Relaxed structures: HfSi2 on AlGaAs2(001)

The contact is strained to fit the semiconductor's face, in one or more orientations, and the learned potential PET-MAD chose the terminations. DFT then relaxed each cell, with the semiconductor's middle held.

A periodic cell with two interfaces (Al16As38Ga16Hf20Si30), relaxed in r2SCAN:
120
Lattice="8.0294 0 0 0 8.0294 0 1.5977 0.7755 37.4806" pbc="T T T"
As 2.007 0 0
As 6.022 0 0
As 2.007 4.015 0
As 6.022 4.015 0
Al 2.007 2.007 1.411
Al 6.022 2.007 1.411
Al 2.007 6.022 1.411
Al 6.022 6.022 1.411
As 4.015 2.007 2.822
As 8.029 2.007 2.822
As 4.015 6.022 2.822
As 8.029 6.022 2.822
Ga 4.015 4.015 4.245
Ga 8.029 4.015 4.245
Ga 4.015 8.029 4.245
Ga 8.029 8.029 4.245
As 2.007 4.01 5.608
As 6.022 4.01 5.696
As 2.007 8.026 5.694
As 6.022 8.027 5.67
Al 6.133 1.986 7.113
Al 2.099 2.062 7.058
Al 1.915 5.958 7.057
Al 5.91 6.035 7.11
As 4.108 1.807 8.48
As 8.173 2.211 8.517
As 3.873 5.801 8.514
As 7.934 6.207 8.478
Ga 3.302 7.842 9.791
Ga 0.714 8.197 9.79
Ga 4.053 3.73 9.959
Ga 7.989 4.282 9.956
As 6.022 3.997 11.588
As 7.624 0.732 11.888
As 2.832 2.49 11.879
As 1.183 5.503 11.877
As 4.419 7.262 11.889
Hf 2.006 8.011 12.837
Hf 5.236 1.601 12.882
Hf 8.449 3.162 12.92
Hf 3.595 4.83 12.919
Hf 6.808 6.392 12.882
Si 3.616 0.789 15.004
Si 1.214 1.577 15.002
Si 6.825 2.388 15.014
Si 4.427 3.205 15.004
Si 2.007 3.996 15.023
Si 7.617 4.787 15.004
Si 5.22 5.605 15.013
Si 2.799 6.416 15.001
Si 8.428 7.203 15.004
Si 6.022 8.01 15.002
Hf 7.63 0.779 17.145
Hf 2.811 2.383 17.139
Hf 6.022 3.996 17.15
Hf 1.201 5.607 17.14
Hf 4.415 7.213 17.141
Si 5.222 1.586 17.949
Si 8.433 3.192 17.946
Si 3.611 4.8 17.945
Si 6.821 6.407 17.953
Si 2.007 8.009 17.954
Si 3.615 0.783 19.485
Si 6.827 2.388 19.489
Si 2.008 3.997 19.486
Si 5.216 5.6 19.489
Si 8.43 7.208 19.493
Hf 1.211 1.588 20.303
Hf 4.414 3.189 20.3
Hf 7.627 4.798 20.291
Hf 2.813 6.405 20.302
Hf 6.016 8.009 20.304
Si 7.628 0.783 22.422
Si 5.205 1.575 22.444
Si 2.806 2.388 22.447
Si 8.42 3.2 22.442
Si 6.021 3.997 22.436
Si 3.614 4.798 22.438
Si 1.206 5.598 22.436
Si 6.837 6.395 22.443
Si 4.42 7.208 22.448
Si 2.021 8.021 22.444
Hf 6.789 2.366 24.522
Hf 8.467 7.23 24.522
Hf 3.613 0.783 24.627
Hf 1.997 4.003 24.56
Hf 5.229 5.592 24.56
As 1.095 1.598 25.626
As 4.368 3.215 25.558
As 2.857 6.381 25.555
As 6.13 7.997 25.627
As 7.627 4.795 25.895
Al 7.911 2.853 27.505
Al 7.333 6.737 27.503
Al 3.769 2.134 27.644
Al 3.445 7.456 27.647
As 5.821 2.655 28.924
As 1.393 6.931 28.924
As 1.789 2.879 28.991
As 5.425 6.707 28.99
Ga 5.674 0.703 30.403
Ga 1.539 0.852 30.404
Ga 5.597 4.683 30.364
Ga 1.615 4.902 30.364
As 3.607 0.776 31.779
As 3.606 4.791 31.81
As 7.62 4.791 31.783
As 7.621 0.776 31.863
Al 3.605 2.783 33.225
Al 7.62 2.783 33.225
Al 3.605 6.798 33.225
Al 7.62 6.798 33.225
As 1.598 2.783 34.636
As 5.612 2.783 34.636
As 1.598 6.798 34.636
As 5.612 6.798 34.636
Ga 1.598 0.776 36.058
Ga 5.612 0.776 36.058
Ga 1.598 4.79 36.058
Ga 5.612 4.79 36.058
